Relaxed structures from a DFT study of these cases:
- rutile TiO2 with 1 Al for Ti and 1 F for O in 16 formula units; lowest arrangement found, stress-free
- anatase TiO2 with 1 Al for Ti and 1 F for O in 16 formula units; lowest arrangement found, stress-free
- α-PbO2-type TiO2 with 1 Al for Ti and 1 F for O in 16 formula units; lowest arrangement found, stress-free
- brookite TiO2 with 1 Al for Ti and 1 F for O in 16 formula units; lowest arrangement found, stress-free

They can include metastable forms, forms that only their symmetry keeps from distorting, and reference structures, such as a clean host or a free molecule. Many lattices were held, and may come from another functional. Learned potentials proposed many of the starting structures, and made any amorphous part.

A crystal, started in the rutile structure (AlTi15O31F), loosely relaxed in PBEsol with the lattice free:
{"group": "Cm", "cell": {"a": 11.742, "b": 12.92, "c": 8.771, "beta": 132.02}, "sites": [["Al", "2a", 0.1231, 0, 0.9963], ["F", "2a", 0.1511, 0.5, 0.802], ["O", "2a", 0.0939, 0.5, 0.194], ["O", "2a", 0.1017, 0, 0.1957], ["O", "2a", 0.1477, 0, 0.8029], ["O", "2a", 0.34, 0, 0.1878], ["O", "2a", 0.3466, 0.5, 0.1933], ["O", "2a", 0.4032, 0, 0.8056], ["O", "2a", 0.4061, 0.5, 0.8091], ["O", "4b", 0.096, 0.2494, 0.6933], ["O", "4b", 0.1234, 0.15, 0.998], ["O", "4b", 0.1236, 0.4028, 0.5002], ["O", "4b", 0.1238, 0.3478, 0.9984], ["O", "4b", 0.1244, 0.0974, 0.499], ["O", "4b", 0.1507, 0.2497, 0.3028], ["O", "4b", 0.3463, 0.2504, 0.6937], ["O", "4b", 0.3729, 0.4026, 0.498], ["O", "4b", 0.3729, 0.349, 0.9983], ["O", "4b", 0.3732, 0.1519, 0.9973], ["O", "4b", 0.3757, 0.0974, 0.5006], ["O", "4b", 0.4009, 0.2497, 0.3028], ["Ti", "2a", 0.0045, 0, 0.5106], ["Ti", "2a", 0.1294, 0.5, 0.0237], ["Ti", "2a", 0.2552, 0, 0.5051], ["Ti", "2a", 0.2605, 0.5, 0.5261], ["Ti", "2a", 0.3668, 0, 0.9863], ["Ti", "2a", 0.3944, 0.5, 0.0249], ["Ti", "2a", 0.4834, 0, 0.4664], ["Ti", "4b", 0.1236, 0.2491, 0.4975], ["Ti", "4b", 0.247, 0.2473, 0.9967], ["Ti", "4b", 0.3737, 0.2513, 0.4975], ["Ti", "4b", 0.4995, 0.2535, 0.9971]]}

A crystal, started in the rutile structure (AlTi15O31F), loosely relaxed in PBEsol with the lattice free:
{"group": "Fmm2", "cell": {"a": 11.76, "b": 12.924, "c": 13.023}, "sites": [["Al", "4a", 0, 0, 0.626], ["F", "4a", 0, 0, 0.9719], ["O", "4a", 0, 0, 0.281], ["O", "4a", 0, 0, 0.4765], ["O", "4a", 0, 0, 0.775], ["O", "8b", 0.25, 0.25, 0.0272], ["O", "8b", 0.25, 0.25, 0.2236], ["O", "8c", 0, 0.2498, 0.5274], ["O", "8c", 0, 0.2498, 0.7236], ["O", "8d", 0.2473, 0, 0.2763], ["O", "8d", 0.2476, 0, 0.9703], ["O", "16e", 0.1228, 0.0962, 0.6251], ["O", "16e", 0.1245, 0.097, 0.1244], ["O", "16e", 0.1247, 0.151, 0.8751], ["O", "16e", 0.1249, 0.1519, 0.3763], ["Ti", "4a", 0, 0, 0.1386], ["Ti", "8b", 0.25, 0.25, 0.3799], ["Ti", "8c", 0, 0.2492, 0.8801], ["Ti", "8d", 0.1236, 0, 0.3836], ["Ti", "8d", 0.1309, 0, 0.8602], ["Ti", "8d", 0.2437, 0, 0.119], ["Ti", "16e", 0.1249, 0.2406, 0.6287]]}

A crystal, started in the rutile structure (AlTi15O31F), loosely relaxed in PBEsol with the lattice free:
{"group": "Fmm2", "cell": {"a": 11.76, "b": 12.92, "c": 13.015}, "sites": [["Al", "4a", 0, 0, 0.1231], ["F", "4a", 0, 0, 0.2744], ["O", "4a", 0, 0, 0.4735], ["O", "4a", 0, 0, 0.7819], ["O", "4a", 0, 0, 0.9771], ["O", "8b", 0.25, 0.25, 0.03], ["O", "8b", 0.25, 0.25, 0.2264], ["O", "8c", 0, 0.2494, 0.7263], ["O", "8c", 0, 0.2497, 0.53], ["O", "8d", 0.249, 0, 0.9776], ["O", "8d", 0.2496, 0, 0.2835], ["O", "16e", 0.1215, 0.0963, 0.129], ["O", "16e", 0.1245, 0.1509, 0.3775], ["O", "16e", 0.1251, 0.1522, 0.8785], ["O", "16e", 0.1258, 0.0971, 0.6289], ["Ti", "4a", 0, 0, 0.6264], ["Ti", "8b", 0.25, 0.25, 0.3739], ["Ti", "8c", 0, 0.2494, 0.3738], ["Ti", "8d", 0.1208, 0, 0.8799], ["Ti", "8d", 0.1336, 0, 0.3882], ["Ti", "8d", 0.2474, 0, 0.6367], ["Ti", "16e", 0.1248, 0.2419, 0.1251]]}

A crystal, started in the rutile structure (AlTi15O31F), relaxed in PBEsol with the lattice free:
{"group": "Cm", "cell": {"a": 11.746, "b": 12.922, "c": 8.769, "beta": 132.04}, "sites": [["Al", "2a", 0.1216, 0.5, 0.4888], ["F", "2a", 0.1029, 0.5, 0.6888], ["O", "2a", 0.0959, 0, 0.6952], ["O", "2a", 0.1481, 0, 0.3004], ["O", "2a", 0.1501, 0.5, 0.3006], ["O", "2a", 0.3401, 0.5, 0.6881], ["O", "2a", 0.3478, 0, 0.6897], ["O", "2a", 0.4035, 0.5, 0.3061], ["O", "2a", 0.4066, 0, 0.3062], ["O", "4b", 0.0973, 0.2507, 0.1929], ["O", "4b", 0.1242, 0.351, 0.4975], ["O", "4b", 0.1242, 0.0974, 0.9981], ["O", "4b", 0.1249, 0.4028, 0.9946], ["O", "4b", 0.1253, 0.153, 0.4993], ["O", "4b", 0.1519, 0.2499, 0.8023], ["O", "4b", 0.3472, 0.2497, 0.193], ["O", "4b", 0.3734, 0.4025, 0.9966], ["O", "4b", 0.3739, 0.0974, 0.996], ["O", "4b", 0.3749, 0.151, 0.4979], ["O", "4b", 0.375, 0.3481, 0.498], ["O", "4b", 0.4018, 0.2505, 0.8019], ["Ti", "2a", 0.0074, 0.5, 0.0105], ["Ti", "2a", 0.1343, 0, 0.5205], ["Ti", "2a", 0.2588, 0, 0.0164], ["Ti", "2a", 0.2643, 0.5, 0.0252], ["Ti", "2a", 0.3528, 0, 0.4747], ["Ti", "2a", 0.3751, 0.5, 0.5042], ["Ti", "2a", 0.4883, 0.5, 0.9781], ["Ti", "4b", 0.1216, 0.2498, 0.9965], ["Ti", "4b", 0.2456, 0.2536, 0.498], ["Ti", "4b", 0.3725, 0.2491, 0.9985], ["Ti", "4b", 0.4979, 0.2463, 0.4982]]}

A crystal, started in the rutile structure (AlTi15O31F), relaxed in r2SCAN+rVV10 with the lattice free:
{"group": "Cm", "cell": {"a": 11.785, "b": 12.898, "c": 8.77, "beta": 132.21}, "sites": [["Al", "2a", 0.1335, 0, 0.5114], ["F", "2a", 0.4151, 0.5, 0.3112], ["O", "2a", 0.0979, 0.5, 0.6943], ["O", "2a", 0.1011, 0, 0.6935], ["O", "2a", 0.152, 0, 0.3119], ["O", "2a", 0.1578, 0.5, 0.3095], ["O", "2a", 0.3488, 0.5, 0.6997], ["O", "2a", 0.3493, 0, 0.6991], ["O", "2a", 0.4012, 0, 0.3044], ["O", "4b", 0.1002, 0.2494, 0.1979], ["O", "4b", 0.1265, 0.3469, 0.5009], ["O", "4b", 0.1266, 0.0974, 0.0019], ["O", "4b", 0.127, 0.1486, 0.5022], ["O", "4b", 0.131, 0.4028, 0.0057], ["O", "4b", 0.1546, 0.2496, 0.8068], ["O", "4b", 0.3501, 0.2498, 0.1976], ["O", "4b", 0.3771, 0.349, 0.5013], ["O", "4b", 0.3772, 0.4024, 0.0033], ["O", "4b", 0.3774, 0.1518, 0.5019], ["O", "4b", 0.3784, 0.0975, 0.0039], ["O", "4b", 0.4048, 0.2493, 0.8068], ["Ti", "2a", 0.0106, 0, 0.0214], ["Ti", "2a", 0.1146, 0.5, 0.4798], ["Ti", "2a", 0.24, 0.5, 0.9753], ["Ti", "2a", 0.244, 0, 0.9851], ["Ti", "2a", 0.3711, 0, 0.4962], ["Ti", "2a", 0.3794, 0.5, 0.5253], ["Ti", "2a", 0.4982, 0, 0.9908], ["Ti", "4b", 0.0025, 0.246, 0.502], ["Ti", "4b", 0.1278, 0.2497, 0.0036], ["Ti", "4b", 0.2501, 0.2463, 0.5022], ["Ti", "4b", 0.3767, 0.2492, 0.0017]]}

A crystal, started in the rutile structure (AlTi15O31F), relaxed in LDA with the lattice free:
{"group": "Cm", "cell": {"a": 11.665, "b": 12.81, "c": 8.694, "beta": 132.13}, "sites": [["Al", "2a", 0.1216, 0.5, 0.489], ["F", "2a", 0.1025, 0.5, 0.6899], ["O", "2a", 0.0961, 0, 0.6965], ["O", "2a", 0.1468, 0, 0.2997], ["O", "2a", 0.1495, 0.5, 0.3001], ["O", "2a", 0.3399, 0.5, 0.6889], ["O", "2a", 0.3481, 0, 0.6907], ["O", "2a", 0.4031, 0.5, 0.3058], ["O", "2a", 0.4064, 0, 0.3065], ["O", "4b", 0.0974, 0.2506, 0.1936], ["O", "4b", 0.124, 0.0976, 0.9985], ["O", "4b", 0.1241, 0.3513, 0.498], ["O", "4b", 0.1243, 0.4025, 0.9939], ["O", "4b", 0.1248, 0.1529, 0.4994], ["O", "4b", 0.1515, 0.2496, 0.8022], ["O", "4b", 0.3472, 0.2497, 0.1937], ["O", "4b", 0.3727, 0.4022, 0.9961], ["O", "4b", 0.3737, 0.0976, 0.9961], ["O", "4b", 0.3746, 0.1509, 0.4985], ["O", "4b", 0.3748, 0.3482, 0.498], ["O", "4b", 0.4014, 0.2504, 0.8018], ["Ti", "2a", 0.0058, 0.5, 0.008], ["Ti", "2a", 0.1331, 0, 0.5193], ["Ti", "2a", 0.2577, 0, 0.0143], ["Ti", "2a", 0.2629, 0.5, 0.023], ["Ti", "2a", 0.353, 0, 0.4747], ["Ti", "2a", 0.3738, 0.5, 0.5031], ["Ti", "2a", 0.489, 0.5, 0.9796], ["Ti", "4b", 0.1236, 0.2498, 0.997], ["Ti", "4b", 0.2475, 0.2534, 0.4983], ["Ti", "4b", 0.3742, 0.2493, 0.9983], ["Ti", "4b", 0.4998, 0.2462, 0.4983]]}

A crystal, started in the columbite structure (1 Al, 1 F, 31 O and 15 Ti atoms), loosely relaxed in PBEsol with the lattice free:
48
Lattice="4.5338 5.4896 0.0096 4.5222 -5.4799 0.0061 -0.017 -0.0032 -9.7618" pbc="T T T"
O 3.266 -3.381 -9.362
O 3.463 -0.63 -9.353
O 7.968 -0.646 -9.358
O 3.258 2.121 -9.316
Ti 4.34 -4.721 -8.628
Al 6.792 -1.859 -8.545
Ti 2.255 -1.785 -8.518
Ti 4.533 0.963 -8.541
F 5.728 -3.356 -7.733
O 5.567 -0.672 -7.726
O 1.02 -0.632 -7.714
O 5.747 2.107 -7.701
O 3.296 -2.083 -6.927
O 3.496 0.666 -6.91
O 8.02 0.669 -6.906
O 3.252 3.406 -6.947
Ti 4.593 -0.932 -6.171
Ti 6.778 1.821 -6.078
Ti 4.482 4.507 -6.113
Ti 2.341 1.801 -5.991
O 5.763 -2.096 -5.268
O 1.039 0.669 -5.284
O 5.571 0.657 -5.258
O 5.752 3.405 -5.272
O 3.291 -3.376 -4.479
O 3.499 -0.636 -4.475
O 8.011 -0.637 -4.472
O 3.315 2.099 -4.467
Ti 4.542 -4.511 -3.663
Ti 2.306 -1.764 -3.686
Ti 6.783 -1.763 -3.635
Ti 4.563 0.914 -3.601
O 5.749 -3.372 -2.811
O 1.035 -0.638 -2.847
O 5.561 -0.633 -2.808
O 5.753 2.1 -2.823
O 3.3 -2.083 -2.038
O 3.488 0.668 -2.021
O 8.02 0.661 -2.04
O 3.3 3.391 -2.043
Ti 4.554 4.516 -1.257
Ti 2.266 1.792 -1.183
Ti 6.798 1.808 -1.225
Ti 4.546 -0.989 -1.15
O 1.019 0.644 -0.392
O 5.559 0.662 -0.389
O 5.755 3.408 -0.384
O 5.769 -2.074 -0.338

A crystal, started in the columbite structure (1 Al, 1 F, 31 O and 15 Ti atoms), loosely relaxed in PBEsol with the lattice free:
48
Lattice="4.5264 5.4777 -0.0048 4.535 -5.4848 0.0017 0.0033 0.0058 -9.7604" pbc="T T T"
O 3.299 -3.383 -9.367
O 3.489 -0.63 -9.382
O 7.981 -0.679 -9.315
O 3.285 2.112 -9.341
Ti 2.263 -1.764 -8.552
Ti 4.512 0.927 -8.569
Ti 4.534 -4.496 -8.504
Al 6.777 -1.906 -8.515
O 5.767 -3.362 -7.711
O 5.58 -0.661 -7.736
O 1.039 -0.626 -7.71
O 5.746 2.105 -7.741
O 3.296 -2.09 -6.943
O 8.032 0.649 -6.91
O 3.511 0.65 -6.924
O 3.28 3.407 -6.935
Ti 4.612 -0.951 -6.196
Ti 6.742 1.793 -6.181
Ti 2.281 1.788 -6.09
Ti 4.498 4.497 -6.128
O 5.772 -2.089 -5.261
O 5.582 0.653 -5.278
O 5.761 3.385 -5.282
O 1.05 0.658 -5.245
O 3.32 -3.361 -4.512
O 3.509 -0.648 -4.483
O 8.056 -0.638 -4.456
O 3.309 2.102 -4.486
Ti 4.512 -4.488 -3.695
Ti 2.4 -1.858 -3.738
Ti 6.815 -1.786 -3.654
Ti 4.535 0.953 -3.647
O 5.758 -3.409 -2.822
F 1.075 -0.659 -2.839
O 5.576 -0.652 -2.834
O 5.767 2.088 -2.847
O 3.312 -2.092 -2.066
O 8.046 0.629 -2.052
O 3.481 0.657 -2.052
O 3.299 3.389 -2.036
Ti 4.594 -0.987 -1.196
Ti 2.269 1.777 -1.207
Ti 6.793 1.801 -1.229
Ti 4.394 4.543 -1.044
O 5.772 -2.087 -0.363
O 1.004 0.632 -0.392
O 5.561 0.645 -0.415
O 5.758 3.386 -0.413

A crystal, started in the columbite structure (1 Al, 1 F, 31 O and 15 Ti atoms), relaxed in PBEsol with the lattice free:
48
Lattice="4.546 5.5004 -0.0022 4.5114 -5.4717 0.0083 -0.0066 0.0095 -9.7524" pbc="T T T"
O 3.502 -0.606 -9.364
O 3.314 -3.366 -9.344
O 8.033 -0.591 -9.343
O 3.312 2.147 -9.348
Ti 6.742 -1.74 -8.64
Ti 4.534 -4.48 -8.496
Ti 2.252 -1.717 -8.501
Ti 4.541 0.992 -8.54
O 5.807 -3.329 -7.685
O 1.04 -0.63 -7.673
O 5.59 -0.615 -7.719
O 5.781 2.137 -7.719
O 3.327 -2.069 -6.925
O 3.522 0.699 -6.919
O 8.065 0.675 -6.883
F 3.429 3.49 -6.892
Ti 4.543 -0.93 -6.092
Ti 6.798 1.846 -6.112
Al 4.61 4.716 -6.072
Ti 2.236 1.754 -6.038
O 5.804 -2.073 -5.299
O 1.063 0.628 -5.258
O 5.595 0.671 -5.281
O 5.775 3.443 -5.297
O 3.296 -3.368 -4.477
O 3.515 -0.623 -4.499
O 8.068 -0.619 -4.503
O 3.324 2.12 -4.489
Ti 2.211 -1.769 -3.742
Ti 6.868 -1.717 -3.686
Ti 4.586 0.983 -3.679
Ti 4.494 -4.493 -3.602
O 5.584 -0.616 -2.851
O 5.76 -3.366 -2.824
O 1.047 -0.628 -2.821
O 5.776 2.129 -2.833
O 3.516 0.668 -2.052
O 3.304 -2.07 -2.047
O 8.033 0.683 -2.033
O 3.333 3.414 -2.047
Ti 4.468 -0.909 -1.281
Ti 2.268 1.799 -1.246
Ti 6.799 1.848 -1.187
Ti 4.557 4.553 -1.216
O 5.766 -2.047 -0.407
O 1.065 0.67 -0.381
O 5.589 0.694 -0.398
O 5.791 3.429 -0.387

A crystal, started in the columbite structure (1 Al, 1 F, 31 O and 15 Ti atoms), loosely relaxed in r2SCAN+rVV10 with the lattice free:
48
Lattice="4.5397 5.4987 -0.0021 4.5088 -5.473 0.0069 -0.0051 0.008 -9.7604" pbc="T T T"
O 3.317 -3.364 -9.354
O 3.497 -0.605 -9.372
O 8.024 -0.593 -9.353
O 3.315 2.15 -9.358
Ti 6.737 -1.742 -8.644
Ti 4.537 0.991 -8.552
Ti 4.529 -4.486 -8.502
Ti 2.247 -1.716 -8.507
O 5.802 -3.329 -7.691
O 1.04 -0.629 -7.671
O 5.593 -0.613 -7.721
O 5.771 2.138 -7.724
O 3.328 -2.075 -6.933
O 3.517 0.694 -6.927
O 8.056 0.664 -6.889
F 3.431 3.489 -6.894
Ti 4.54 -0.933 -6.098
Ti 6.791 1.84 -6.118
Al 4.604 4.711 -6.076
Ti 2.235 1.75 -6.045
O 5.798 -2.079 -5.304
O 1.062 0.622 -5.267
O 5.594 0.666 -5.282
O 5.761 3.441 -5.301
O 3.298 -3.363 -4.486
O 3.509 -0.62 -4.505
O 8.061 -0.62 -4.516
O 3.324 2.121 -4.495
Ti 2.207 -1.768 -3.748
Ti 6.863 -1.718 -3.692
Ti 4.58 0.982 -3.68
Ti 4.492 -4.494 -3.613
O 5.582 -0.614 -2.852
O 5.752 -3.364 -2.828
O 1.051 -0.622 -2.822
O 5.766 2.133 -2.835
O 3.306 -2.076 -2.051
O 3.509 0.662 -2.055
O 3.331 3.409 -2.051
O 8.021 0.676 -2.041
Ti 4.467 -0.915 -1.28
Ti 2.265 1.796 -1.247
Ti 6.796 1.843 -1.19
Ti 4.554 4.551 -1.218
O 5.758 -2.055 -0.403
O 1.067 0.665 -0.379
O 5.587 0.687 -0.398
O 5.781 3.423 -0.385

A crystal, started in the columbite structure (1 Al, 1 F, 31 O and 15 Ti atoms), loosely relaxed in LDA with the lattice free:
48
Lattice="4.5063 5.4445 -0.0023 4.4782 -5.4212 0.0067 -0.0048 0.008 -9.6818" pbc="T T T"
O 3.289 -3.333 -9.277
O 3.476 -0.602 -9.296
O 7.97 -0.587 -9.272
O 3.285 2.125 -9.281
Ti 6.694 -1.735 -8.573
Ti 4.507 0.971 -8.483
Ti 4.5 -4.447 -8.434
Ti 2.235 -1.711 -8.441
O 5.546 -0.611 -7.665
O 5.733 2.115 -7.667
O 5.766 -3.298 -7.632
O 1.03 -0.626 -7.617
O 3.302 -2.055 -6.875
O 3.496 0.687 -6.869
O 7.998 0.658 -6.833
F 3.396 3.446 -6.842
Ti 6.744 1.831 -6.068
Ti 4.509 -0.916 -6.049
Ti 2.222 1.742 -5.997
Al 4.569 4.664 -6.028
O 5.76 -2.057 -5.263
O 5.723 3.401 -5.262
O 1.056 0.62 -5.22
O 5.551 0.656 -5.245
O 3.487 -0.615 -4.463
O 8.007 -0.617 -4.471
O 3.3 2.102 -4.458
O 3.27 -3.334 -4.446
Ti 2.196 -1.759 -3.711
Ti 6.811 -1.711 -3.657
Ti 4.546 0.965 -3.654
Ti 4.464 -4.459 -3.584
O 5.718 -3.331 -2.811
O 1.041 -0.618 -2.8
O 5.54 -0.61 -2.831
O 5.729 2.109 -2.814
O 3.277 -2.054 -2.034
O 3.487 0.659 -2.039
O 7.969 0.669 -2.019
O 3.303 3.377 -2.029
Ti 4.441 -0.897 -1.267
Ti 2.252 1.787 -1.237
Ti 6.748 1.833 -1.184
Ti 4.52 4.516 -1.206
O 5.72 -2.034 -0.406
O 1.055 0.66 -0.377
O 5.541 0.678 -0.401
O 5.742 3.391 -0.386

A crystal, started in the brookite structure (1 Al, 1 F, 31 O and 15 Ti atoms), loosely relaxed in PBEsol with the lattice free:
48
Lattice="-0.0091 5.4311 5.1157 0.0039 5.4343 -5.1191 -9.1472 0.0044 0.0116" pbc="T T T"
Al -1.164 4.853 -4.439
O -9.085 6.237 -4.166
O -4.47 6.243 -3.496
Ti -5.751 4.908 -3.26
O -2.091 4.837 -2.788
O -2.461 7.567 -2.735
O -6.681 3.323 -2.368
O -7.042 6.034 -2.363
Ti -1.2 3.264 -1.874
Ti -3.336 5.911 -1.899
Ti -1.112 8.704 -1.883
O -9.065 1.932 -1.635
O -4.656 4.622 -1.611
O -9.065 7.341 -1.593
O -4.474 1.897 -0.949
O -0.096 4.623 -0.944
O -4.459 7.35 -0.932
Ti -5.734 3.235 -0.711
Ti -7.956 5.947 -0.68
Ti -5.728 8.645 -0.661
O -2.436 0.579 -0.166
O -2.121 3.325 -0.203
O -2.469 6.05 -0.181
O -2.108 8.808 -0.16
O -7.054 2.115 0.184
O -6.686 4.823 0.199
O -7.04 7.549 0.187
O -6.683 10.28 0.192
Ti -3.303 7.695 0.632
Ti -3.381 2.197 0.735
Ti -1.188 4.915 0.7
O -4.666 3.521 0.944
O -9.061 6.246 0.95
O -4.669 8.952 0.952
O -0.103 3.527 1.623
F -4.534 6.234 1.582
O -0.111 8.982 1.584
Ti -8.063 2.051 1.798
Ti -8.013 7.676 1.846
Ti -5.887 4.746 1.94
O -2.126 4.848 2.359
O -2.519 7.521 2.369
O -7.048 6.03 2.739
O -6.698 3.305 2.761
Ti -3.33 5.948 3.37
O -4.684 4.644 3.482
O -0.123 4.641 4.191
Ti -7.98 5.954 4.393

A crystal, started in the brookite structure (1 Al, 1 F, 31 O and 15 Ti atoms), loosely relaxed in PBEsol with the lattice free:
48
Lattice="-0.0038 5.4213 5.1088 -0.0075 5.4437 -5.1326 -9.1511 0.0095 -0.0032" pbc="T T T"
Ti -1.183 4.873 -4.432
O -9.057 6.23 -4.216
O -4.486 6.256 -3.514
Ti -5.766 4.931 -3.257
O -2.114 4.827 -2.763
O -2.463 7.574 -2.753
O -6.683 3.327 -2.392
O -7.078 6.054 -2.393
Ti -3.372 5.978 -1.858
Al -1.208 8.749 -1.919
Ti -1.162 3.252 -1.848
O -9.053 1.911 -1.619
O -4.689 4.655 -1.609
O -9.14 7.37 -1.635
O -4.479 1.896 -0.976
O -4.474 7.355 -0.954
O -0.1 4.622 -0.941
Ti -8.136 6.155 -0.814
Ti -5.679 3.178 -0.748
Ti -5.774 8.657 -0.694
O -2.468 0.608 -0.174
O -2.119 3.305 -0.2
O -2.471 6.018 -0.192
O -2.1 8.749 -0.248
O -7.043 2.163 0.173
F -6.723 4.855 0.183
O -7.048 7.529 0.17
O -6.686 10.27 0.166
Ti -3.343 7.677 0.643
Ti -1.151 4.878 0.695
Ti -3.361 2.19 0.767
O -4.697 3.533 0.909
O -9.076 6.245 0.942
O -4.671 8.962 0.931
O -0.118 3.502 1.627
O -4.462 6.228 1.596
O -0.089 8.942 1.603
Ti -7.964 2.221 1.794
Ti -7.964 7.615 1.872
Ti -5.658 4.916 1.963
O -2.101 4.794 2.399
O -2.453 7.534 2.352
O -7.034 6.021 2.724
O -6.682 3.296 2.759
Ti -3.299 5.966 3.229
O -4.659 4.63 3.502
O -0.095 4.58 4.139
Ti -8.006 5.894 4.392

A crystal, started in the brookite structure (1 Al, 1 F, 31 O and 15 Ti atoms), loosely relaxed in PBEsol with the lattice free:
48
Lattice="0.0038 5.4326 5.122 0.0041 5.4307 -5.1199 -9.1514 -0.0066 0.0002" pbc="T T T"
Ti -1.099 4.811 -4.369
O -9.045 6.245 -4.199
O -4.488 6.254 -3.531
Ti -5.717 4.982 -3.322
O -2.1 4.836 -2.739
O -2.466 7.527 -2.742
F -6.784 3.27 -2.415
O -7.039 6.003 -2.371
Ti -1.158 3.234 -1.871
Ti -3.398 5.954 -1.826
Ti -1.17 8.681 -1.842
O -4.719 4.602 -1.669
O -9.03 1.921 -1.649
O -9.051 7.338 -1.627
O -4.459 1.918 -0.965
O -0.078 4.642 -0.927
O -4.494 7.328 -0.941
Ti -7.945 5.961 -0.694
Ti -5.833 8.622 -0.663
Ti -5.649 3.251 -0.555
O -2.466 0.591 -0.179
O -2.091 3.314 -0.192
O -2.485 6.01 -0.188
O -2.108 8.74 -0.189
O -7.019 2.126 0.189
O -6.665 4.847 0.197
O -7.074 7.561 0.236
O -6.676 10.282 0.152
Ti -3.277 2.149 0.668
Ti -1.14 4.938 0.711
Ti -3.415 7.623 0.721
O -4.649 3.506 0.948
O -9.073 6.258 0.954
O -4.699 8.941 0.962
O -0.087 3.527 1.607
O -4.47 6.231 1.616
O -0.063 8.956 1.609
Ti -7.981 2.193 1.85
Ti -5.782 4.954 1.918
Al -8.026 7.519 1.855
O -2.101 4.82 2.376
O -2.454 7.551 2.367
O -7.044 6.09 2.703
O -6.693 3.314 2.754
Ti -3.381 5.92 3.276
O -4.677 4.629 3.51
O -0.081 4.629 4.161
Ti -7.989 5.989 4.414

A crystal, started in the brookite structure (1 Al, 1 F, 31 O and 15 Ti atoms), loosely relaxed in PBEsol with the lattice free:
48
Lattice="-0.0061 5.4231 5.1038 0.0104 5.4424 -5.1242 -9.1498 -0.0036 0.0147" pbc="T T T"
Ti -1.202 4.875 -4.434
O -9.062 6.21 -4.192
O -4.453 6.231 -3.459
Ti -5.783 4.918 -3.331
O -2.111 4.816 -2.75
O -2.412 7.562 -2.745
O -6.631 3.348 -2.355
O -7.039 6.016 -2.367
Ti -3.236 6.134 -1.921
Al -1.172 8.741 -1.892
Ti -1.169 3.245 -1.846
O -9.053 1.905 -1.589
F -4.607 4.626 -1.576
O -9.07 7.334 -1.603
O -4.484 1.915 -0.93
O -0.097 4.617 -0.923
O -4.47 7.333 -0.942
Ti -8.023 6.017 -0.731
Ti -5.731 8.661 -0.742
Ti -5.861 3.178 -0.615
O -2.479 0.583 -0.176
O -2.124 3.316 -0.189
O -2.457 6.028 -0.189
O -2.087 8.728 -0.235
O -7.054 2.088 0.211
O -6.667 4.828 0.168
O -7.031 7.555 0.197
O -6.677 10.277 0.177
Ti -3.416 2.201 0.649
Ti -1.169 4.903 0.721
Ti -3.339 7.665 0.684
O -4.656 8.965 0.948
O -4.69 3.506 0.955
O -9.056 6.239 0.97
O -0.132 3.5 1.63
O -4.475 6.228 1.608
O -0.079 8.951 1.62
Ti -5.768 4.934 1.836
Ti -8.04 2.182 1.909
Ti -7.945 7.625 1.851
O -2.109 4.793 2.405
O -2.454 7.534 2.364
O -7.044 6.036 2.745
O -6.702 3.301 2.751
Ti -3.391 5.922 3.231
O -4.68 4.611 3.503
O -0.104 4.572 4.138
Ti -8.059 5.909 4.381

A crystal, started in the brookite structure (1 Al, 1 F, 31 O and 15 Ti atoms), loosely relaxed in PBEsol with the lattice free:
48
Lattice="0.0059 5.4406 5.1206 0.0082 5.4273 -5.1066 -9.1492 -0.0119 0.0021" pbc="T T T"
Ti -1.188 4.951 -4.386
O -9.052 6.273 -4.149
O -4.483 6.289 -3.45
Ti -5.78 4.989 -3.196
O -2.087 4.888 -2.711
O -2.457 7.583 -2.697
O -6.666 3.371 -2.321
O -7.047 6.047 -2.299
Ti -1.08 3.327 -1.853
Ti -3.368 6 -1.769
Ti -1.133 8.648 -1.78
O -9.025 1.931 -1.615
O -4.651 4.672 -1.571
O -9.04 7.321 -1.527
O -4.485 1.956 -0.901
O -0.089 4.669 -0.86
O -4.467 7.382 -0.895
Al -7.937 6.017 -0.659
Ti -5.728 3.308 -0.606
Ti -5.731 8.701 -0.648
O -2.108 3.341 -0.154
O -2.473 0.642 -0.148
O -2.44 6.071 -0.122
O -2.093 8.793 -0.128
O -7.024 2.145 0.242
O -6.703 4.884 0.232
O -7.062 7.532 0.217
O -6.68 10.295 0.247
Ti -1.259 4.761 0.68
Ti -3.433 2.166 0.751
Ti -3.376 7.688 0.796
O -4.661 3.568 0.991
F -9.026 6.249 0.966
O -4.669 8.994 1.002
O -0.054 9.005 1.644
O -0.085 3.543 1.687
O -4.471 6.279 1.656
Ti -7.935 2.197 1.91
Ti -5.787 4.961 1.87
Ti -7.838 7.725 1.93
O -2.095 4.879 2.406
O -2.448 7.612 2.43
O -6.68 3.359 2.783
O -7.034 6.091 2.772
Ti -3.383 5.973 3.271
O -4.667 4.669 3.552
O -0.08 4.668 4.202
Ti -7.978 5.984 4.462

A crystal, started in the brookite structure (1 Al, 1 F, 31 O and 15 Ti atoms), relaxed in PBEsol with the lattice free:
48
Lattice="-0.0073 5.4205 5.0978 -0.0076 5.4429 -5.1217 -9.1507 0.0126 -0.0003" pbc="T T T"
Ti -1.21 4.892 -4.428
O -9.069 6.24 -4.198
O -4.504 6.274 -3.505
Ti -5.777 4.946 -3.268
O -2.125 4.833 -2.757
O -2.456 7.567 -2.742
O -6.696 3.35 -2.383
O -7.122 6.087 -2.378
Ti -1.185 3.245 -1.856
Ti -3.373 6.004 -1.862
Al -1.245 8.78 -1.924
O -9.069 1.915 -1.621
O -4.683 4.662 -1.623
F -0.033 7.371 -1.58
O -4.476 1.921 -0.962
O -0.099 4.623 -0.946
O -4.494 7.36 -0.949
Ti -5.683 3.249 -0.742
Ti -7.903 5.904 -0.653
Ti -5.785 8.68 -0.723
O -2.117 8.752 -0.255
O -2.476 0.607 -0.177
O -2.118 3.318 -0.198
O -2.477 6.031 -0.19
O -7.051 2.16 0.165
O -6.692 4.837 0.179
O -7.076 7.559 0.153
O -6.706 10.283 0.161
Ti -3.369 2.199 0.749
Ti -1.178 4.9 0.687
Ti -3.37 7.694 0.652
O -4.67 3.532 0.93
O -9.059 6.242 0.924
O -4.688 8.985 0.93
O -0.135 3.479 1.649
O -4.485 6.245 1.593
O -0.108 8.947 1.593
Ti -7.953 2.223 1.741
Ti -5.719 4.931 1.882
Ti -7.983 7.645 1.852
O -2.471 7.547 2.342
O -2.115 4.816 2.379
O -6.701 3.305 2.74
O -7.051 6.038 2.719
Ti -3.37 5.96 3.227
O -4.678 4.634 3.49
O -0.111 4.574 4.127
Ti -8.026 5.898 4.363
